Relaxed structures: InSe

In InSe, a fraction x of the In atoms was replaced by Ga. Every composition used one cell of 8 atoms with 4 of these sites, and the atoms and the lattice relaxed.

InSe (Fm-3m), relaxed in optB88-vdW (VASP):
{"group": "Fm-3m", "cell": {"a": 5.921}, "sites": [["In", "4a", 0, 0, 0], ["Se", "4b", 0, 0, 0.5]]}

InSe (Fm-3m), relaxed in GAM (VASP):
{"group": "Fm-3m", "cell": {"a": 6.121}, "sites": [["In", "4a", 0, 0, 0], ["Se", "4b", 0, 0, 0.5]]}

InSe (Fm-3m), relaxed in HISS (our DFT code):
{"group": "Fm-3m", "cell": {"a": 5.839}, "sites": [["In", "4a", 0, 0, 0], ["Se", "4b", 0, 0, 0.5]]}

In3GaSe4 (Pm-3m), relaxed in PBEsol (our DFT code):
{"group": "Pm-3m", "cell": {"a": 5.725}, "sites": [["Ga", "1a", 0, 0, 0], ["In", "3c", 0, 0.5, 0.5], ["Se", "1b", 0.5, 0.5, 0.5], ["Se", "3d", 0, 0, 0.5]]}

In3GaSe4 (Pm-3m), relaxed in GAM (VASP):
{"group": "Pm-3m", "cell": {"a": 6.036}, "sites": [["Ga", "1a", 0, 0, 0], ["In", "3c", 0, 0.5, 0.5], ["Se", "1b", 0.5, 0.5, 0.5], ["Se", "3d", 0, 0, 0.5]]}

In3GaSe4 (Pm-3m), relaxed in HSE06 (our DFT code):
{"group": "Pm-3m", "cell": {"a": 5.783}, "sites": [["Ga", "1a", 0, 0, 0], ["In", "3c", 0, 0.5, 0.5], ["Se", "1b", 0.5, 0.5, 0.5], ["Se", "3d", 0, 0, 0.5]]}

In3GaSe4 (Pm-3m), relaxed in HISS (our DFT code):
{"group": "Pm-3m", "cell": {"a": 5.757}, "sites": [["Ga", "1a", 0, 0, 0], ["In", "3c", 0, 0.5, 0.5], ["Se", "1b", 0.5, 0.5, 0.5], ["Se", "3d", 0, 0, 0.5]]}

In3GaSe4 (Pm-3m), relaxed in optB88-vdW (CP2K):
{"group": "Pm-3m", "cell": {"a": 5.869}, "sites": [["Ga", "1a", 0, 0, 0], ["In", "3c", 0, 0.5, 0.5], ["Se", "1b", 0.5, 0.5, 0.5], ["Se", "3d", 0, 0, 0.5]]}

InGaSe2 (P4/mmm), relaxed in r2SCAN (our DFT code):
{"group": "P4/mmm", "cell": {"a": 4.016, "c": 5.708}, "sites": [["Ga", "1a", 0, 0, 0], ["In", "1d", 0.5, 0.5, 0.5], ["Se", "1b", 0, 0, 0.5], ["Se", "1c", 0.5, 0.5, 0]]}

InGaSe2 (P4/mmm), relaxed in optB88-vdW (VASP):
{"group": "P4/mmm", "cell": {"a": 4.065, "c": 5.768}, "sites": [["Ga", "1a", 0, 0, 0], ["In", "1d", 0.5, 0.5, 0.5], ["Se", "1b", 0, 0, 0.5], ["Se", "1c", 0.5, 0.5, 0]]}

InGaSe2 (P4/mmm), relaxed in GAM (VASP):
{"group": "P4/mmm", "cell": {"a": 4.191, "c": 5.977}, "sites": [["Ga", "1a", 0, 0, 0], ["In", "1d", 0.5, 0.5, 0.5], ["Se", "1b", 0, 0, 0.5], ["Se", "1c", 0.5, 0.5, 0]]}

InGaSe2 (P4/mmm), relaxed in HSE06 (our DFT code):
{"group": "P4/mmm", "cell": {"a": 4.057, "c": 5.606}, "sites": [["Ga", "1a", 0, 0, 0], ["In", "1d", 0.5, 0.5, 0.5], ["Se", "1b", 0, 0, 0.5], ["Se", "1c", 0.5, 0.5, 0]]}

InGaSe2 (P4/mmm), relaxed in HISS (our DFT code):
{"group": "P4/mmm", "cell": {"a": 4.044, "c": 5.572}, "sites": [["Ga", "1a", 0, 0, 0], ["In", "1d", 0.5, 0.5, 0.5], ["Se", "1b", 0, 0, 0.5], ["Se", "1c", 0.5, 0.5, 0]]}

InGa3Se4 (Pm-3m), relaxed in PBEsol (our DFT code):
{"group": "Pm-3m", "cell": {"a": 5.544}, "sites": [["Ga", "3d", 0, 0, 0.5], ["In", "1b", 0.5, 0.5, 0.5], ["Se", "1a", 0, 0, 0], ["Se", "3c", 0, 0.5, 0.5]]}

InGa3Se4 (Pm-3m), relaxed in GAM (VASP):
{"group": "Pm-3m", "cell": {"a": 5.845}, "sites": [["Ga", "3d", 0, 0, 0.5], ["In", "1b", 0.5, 0.5, 0.5], ["Se", "1a", 0, 0, 0], ["Se", "3c", 0, 0.5, 0.5]]}

InGa3Se4 (Pm-3m), relaxed in HSE06 (our DFT code):
{"group": "Pm-3m", "cell": {"a": 5.589}, "sites": [["Ga", "3d", 0, 0, 0.5], ["In", "1b", 0.5, 0.5, 0.5], ["Se", "1a", 0, 0, 0], ["Se", "3c", 0, 0.5, 0.5]]}

InGa3Se4 (Pm-3m), relaxed in HISS (our DFT code):
{"group": "Pm-3m", "cell": {"a": 5.563}, "sites": [["Ga", "3d", 0, 0, 0.5], ["In", "1b", 0.5, 0.5, 0.5], ["Se", "1a", 0, 0, 0], ["Se", "3c", 0, 0.5, 0.5]]}

InGa3Se4 (Pm-3m), relaxed in optB88-vdW (CP2K):
{"group": "Pm-3m", "cell": {"a": 5.691}, "sites": [["Ga", "3d", 0, 0, 0.5], ["In", "1b", 0.5, 0.5, 0.5], ["Se", "1a", 0, 0, 0], ["Se", "3c", 0, 0.5, 0.5]]}

GaSe (Fm-3m), relaxed in r2SCAN (our DFT code):
{"group": "Fm-3m", "cell": {"a": 5.472}, "sites": [["Ga", "4a", 0, 0, 0], ["Se", "4b", 0, 0, 0.5]]}

GaSe (Fm-3m), relaxed in PBEsol (our DFT code):
{"group": "Fm-3m", "cell": {"a": 5.431}, "sites": [["Ga", "4a", 0, 0, 0], ["Se", "4b", 0, 0, 0.5]]}

GaSe (Fm-3m), relaxed in GAM (VASP):
{"group": "Fm-3m", "cell": {"a": 5.727}, "sites": [["Ga", "4a", 0, 0, 0], ["Se", "4b", 0, 0, 0.5]]}

GaSe (Fm-3m), relaxed in HSE06 (our DFT code):
{"group": "Fm-3m", "cell": {"a": 5.474}, "sites": [["Ga", "4a", 0, 0, 0], ["Se", "4b", 0, 0, 0.5]]}

GaSe (Fm-3m), relaxed in HISS (our DFT code):
{"group": "Fm-3m", "cell": {"a": 5.451}, "sites": [["Ga", "4a", 0, 0, 0], ["Se", "4b", 0, 0, 0.5]]}

GaSe (Fm-3m), relaxed in optB88-vdW (CP2K):
{"group": "Fm-3m", "cell": {"a": 5.582}, "sites": [["Ga", "4a", 0, 0, 0], ["Se", "4b", 0, 0, 0.5]]}
